Relaxed surfaces of ThO4Y2S5Zn4 (P-4m2)

Miller indices refer to the conventional cell with roughly a = 3.8 Å, c = 19.0 Å. A slab's termination, or an adsorbate's site, needn't be the most stable one. Unless it was free, the lattice is the bulk crystal's, which may come from another functional.

A (001) slab (8 O, 10 S, 2 Th, 4 Y and 8 Zn atoms), relaxed in r2SCAN with the first 18 atoms held:
32
Lattice="5.4327 0 0 0 5.4327 0 0 0 34.8388" pbc="T T F"
Zn 4.075 1.358 13.137
Zn 1.358 4.075 13.137
S 0 0 14.558
S 2.716 2.716 14.558
Y 2.716 0 16.192
Y 0 2.716 16.192
O 4.075 1.358 17.311
O 1.358 4.075 17.311
O 1.358 1.358 17.352
O 4.075 4.075 17.352
Th 0 0 18.754
Th 2.716 2.716 18.754
O 1.358 1.358 20.198
O 4.075 1.358 20.157
O 1.358 4.075 20.157
O 4.075 4.075 20.198
Y 2.716 0 21.317
Y 0 2.716 21.317
Zn 4.075 1.358 8.87
S 2.581 2.851 9.084
S 0.135 5.298 9.084
Zn 1.358 1.358 10.461
Zn 4.075 4.075 10.461
S 2.722 0.006 11.811
S 5.427 2.71 11.811
S 2.697 2.735 22.943
S 0.019 5.414 22.943
Zn 1.358 1.358 24.38
Zn 4.075 4.075 24.38
S 2.857 0.14 25.739
S 5.292 2.576 25.739
Zn 1.358 4.075 25.889

A (118) slab (24 O, 30 S, 6 Th, 12 Y and 24 Zn atoms), relaxed in r2SCAN with the first 32 atoms held:
96
Lattice="5.4327 0 0 0 29.0102 0 0 0 25.5289" pbc="T T F"
S 0 27.721 11.409
Zn 4.075 0.669 11.574
S 0 2.565 11.667
Y 0 17.139 11.745
O 1.358 18.925 11.714
O 4.075 18.897 11.683
Zn 4.075 4.464 11.764
S 0 6.366 11.865
Th 0 20.871 11.865
Zn 4.075 8.268 11.965
O 1.358 22.817 12.015
O 4.075 22.845 12.046
Y 0 24.603 11.984
S 0 10.167 12.062
Zn 4.075 12.063 12.156
S 0 14.022 12.32
S 2.716 25.686 13.209
Zn 1.358 27.645 13.373
S 2.716 0.531 13.467
Y 2.716 15.104 13.544
O 1.358 16.863 13.482
O 4.075 16.89 13.514
Zn 1.358 2.43 13.564
S 2.716 4.331 13.664
Th 2.716 18.836 13.664
Zn 1.358 6.233 13.764
O 1.358 20.81 13.846
O 4.075 20.783 13.815
Y 2.716 22.569 13.784
S 2.716 8.132 13.861
Zn 1.358 10.028 13.955
S 2.716 11.987 14.12
S 0.147 2.355 7.871
S 0.069 6.354 7.971
O 1.274 23.115 8.142
O 4.101 23.118 8.115
S 0.03 10.244 8.168
Y 5.394 21.428 8.222
S 5.406 14.093 8.322
Th 5.424 25.075 8.343
Zn 4.567 4.299 8.392
O 1.316 26.949 8.373
O 4.14 26.971 8.408
Zn 4.445 8.247 8.598
S 5.016 18.071 8.65
Y 0.023 28.625 8.714
Zn 4.386 12.116 8.801
Zn 4.25 15.941 8.853
S 2.778 0.552 9.686
Zn 1.471 2.524 9.736
S 2.762 4.452 9.846
O 1.362 20.911 9.808
Zn 1.358 6.341 9.896
O 4.044 20.978 9.878
Y 2.738 19.124 9.987
Th 2.703 22.977 9.975
Y 2.714 26.735 10.046
S 2.691 8.283 10.062
Zn 1.325 10.187 10.095
O 1.332 24.931 10.215
O 4.09 24.907 10.196
S 2.651 12.137 10.284
Zn 1.249 14.036 10.272
S 2.583 16.019 10.497
S 5.299 23.688 15.031
S 5.368 27.57 15.245
O 1.373 14.801 15.333
O 4.049 14.776 15.314
Zn 3.965 25.672 15.257
Zn 4.042 0.511 15.434
S 5.407 2.415 15.467
Y 5.43 12.973 15.483
Y 0.022 20.583 15.542
Zn 4.074 4.357 15.633
Th 5.42 16.731 15.554
S 0.046 6.245 15.683
O 1.328 18.73 15.651
O 4.079 18.796 15.721
Zn 4.187 8.173 15.793
S 0.061 10.145 15.843
Zn 1.534 23.766 16.675
Zn 1.67 27.592 16.728
Y 2.739 11.083 16.815
Zn 1.729 2.45 16.931
S 2.3 21.636 16.879
Zn 1.851 6.398 17.137
O 1.423 12.736 17.121
O 4.032 12.759 17.156
Th 2.708 14.633 17.186
S 2.689 25.615 17.207
Y 2.678 18.28 17.307
S 2.746 0.453 17.361
O 1.384 16.59 17.414
O 3.99 16.593 17.386
S 2.786 4.343 17.558
S 2.863 8.343 17.658

A (001) slab (4 O, 5 S, 1 Th, 2 Y and 4 Zn atoms), relaxed in r2SCAN with the first 6 atoms held:
16
Lattice="3.8415 0 0 0 3.8415 0 0 0 33.2045" pbc="T T F"
Y 1.921 1.921 12.934
S 0 0 14.569
Zn 0 1.921 15.989
S 1.921 1.921 17.316
Zn 1.921 0 18.647
S 0 0 19.982
Y 1.921 1.921 7.828
O 1.921 0 8.885
O 0 1.921 8.899
Th 0 0 10.376
O 1.921 0 11.729
O 0 1.921 11.759
Zn 0 1.921 21.384
S 1.921 1.921 22.64
Zn 1.921 0 24.078
S 0 0 25.289

A (101) slab (12 O, 15 S, 3 Th, 6 Y and 12 Zn atoms), relaxed in r2SCAN with the first 18 atoms held:
48
Lattice="3.8415 0 0 0 19.599 0 0 0 26.6407" pbc="T T F"
Zn 1.921 4.002 11.297
Y 1.921 15.204 11.577
O 0 16.301 11.796
S 0 7.917 12.079
Zn 1.921 9.226 12.341
O 0 19.091 12.354
Y 1.921 0.63 12.581
S 0 13.225 13.14
S 1.921 4.927 13.44
Zn 0 6.231 13.701
O 1.921 15.965 13.688
Th 0 17.34 13.963
O 1.921 18.756 14.246
S 1.921 10.155 14.485
Zn 0 11.455 14.745
S 0 1.856 14.785
Zn 1.921 3.249 15.064
Y 1.921 14.451 15.344
O 0 16.733 7.949
Y 1.921 15.701 8.169
S 0 8.473 8.281
O 0 0.601 8.518
Y 1.921 1.468 9.042
Zn 1.921 9.371 9.025
S 0 14.006 9.482
S 1.921 5.428 9.564
Zn 0 6.739 9.874
O 1.921 16.81 9.95
Th 0 18.121 10.08
O 1.921 19.486 10.431
S 1.921 10.908 10.721
Zn 0 12.206 11.014
S 0 2.543 11.086
O 0 15.617 15.585
S 0 7.285 15.818
Zn 1.921 8.63 16.216
O 0 18.272 16.185
Y 1.921 19.315 16.486
S 0 12.654 16.659
Zn 0 5.43 16.991
S 1.921 4.277 17.296
O 1.921 15.263 17.461
Th 0 16.492 17.711
Zn 0 10.739 17.805
O 1.921 17.844 18.05
S 1.921 9.572 18.293
Zn 1.921 2.289 18.456
S 0 1.163 18.63

A (201) slab (24 O, 30 S, 6 Th, 12 Y and 24 Zn atoms), relaxed in r2SCAN with the first 37 atoms held:
96
Lattice="3.8415 0 0 0 38.6292 0 0 0 26.9248" pbc="T T F"
Zn 0 12.961 11.329
S 0 33.689 11.47
Y 1.921 16.001 11.632
O 0 17.114 11.744
O 1.921 36.47 11.748
Th 0 37.865 11.887
O 1.921 0.673 12.031
O 0 19.946 12.027
Y 1.921 21.1 12.142
S 0 3.412 12.305
Zn 1.921 4.825 12.446
S 1.921 25.46 12.578
Zn 0 26.784 12.71
S 0 8.798 12.843
Zn 1.921 10.126 12.976
S 1.921 30.765 13.108
Zn 0 32.085 13.24
S 0 14.184 13.381
Y 1.921 35.125 13.544
O 1.921 16.964 13.659
O 0 36.237 13.655
Th 0 18.36 13.798
O 0 0.44 13.938
O 1.921 19.796 13.942
Y 1.921 1.594 14.053
S 0 22.535 14.216
Zn 1.921 23.949 14.357
S 1.921 5.954 14.489
Zn 0 7.278 14.621
S 0 27.921 14.754
Zn 1.921 29.25 14.887
S 1.921 11.259 15.019
Zn 0 12.579 15.151
S 0 33.307 15.292
Y 1.921 15.619 15.455
O 0 16.732 15.566
O 1.921 36.088 15.57
O 0 17.17 7.869
O 1.921 36.524 7.924
Th 0 37.942 8.038
O 1.921 0.599 8.082
O 0 20.633 8.073
Y 1.921 16.161 8.183
S 0 3.706 8.528
Y 1.921 21.531 8.508
S 1.921 25.719 8.589
S 0 9.102 8.878
Zn 1.921 4.83 9.072
S 1.921 31.092 9.202
Zn 0 26.73 9.254
Zn 1.921 10.082 9.547
S 0 14.599 9.632
O 0 36.488 9.813
O 1.921 17.435 9.855
Th 0 18.735 9.88
Y 1.921 35.424 9.86
O 0 0.622 9.961
Y 1.921 1.777 10.01
Zn 0 31.975 9.993
O 1.921 20.152 10.073
S 0 22.957 10.313
Zn 1.921 24.418 10.529
S 1.921 6.391 10.694
Zn 0 7.726 10.759
S 0 28.289 10.899
Zn 1.921 29.635 11.066
S 1.921 11.643 11.183
O 1.921 0.299 15.898
O 0 19.463 15.914
Th 0 37.419 15.894
S 0 3.087 16.115
Y 1.921 20.565 16.162
Zn 1.921 4.51 16.297
S 1.921 25.175 16.336
Zn 0 26.467 16.634
S 0 8.42 16.665
Zn 1.921 9.806 16.883
S 0 13.942 16.936
S 1.921 30.378 16.874
Zn 0 31.727 17.156
Y 1.921 34.725 17.45
O 1.921 16.612 17.476
O 0 35.965 17.535
Th 0 17.851 17.612
Y 1.921 1.345 17.717
Zn 1.921 23.37 17.717
O 1.921 19.22 17.822
O 0 0.454 17.999
Zn 0 6.567 17.973
S 0 22.203 18.001
Zn 0 12.12 18.238
Zn 1.921 28.578 18.241
S 1.921 5.433 18.421
S 0 27.464 18.697
S 1.921 11.013 18.822
S 0 33.183 18.788
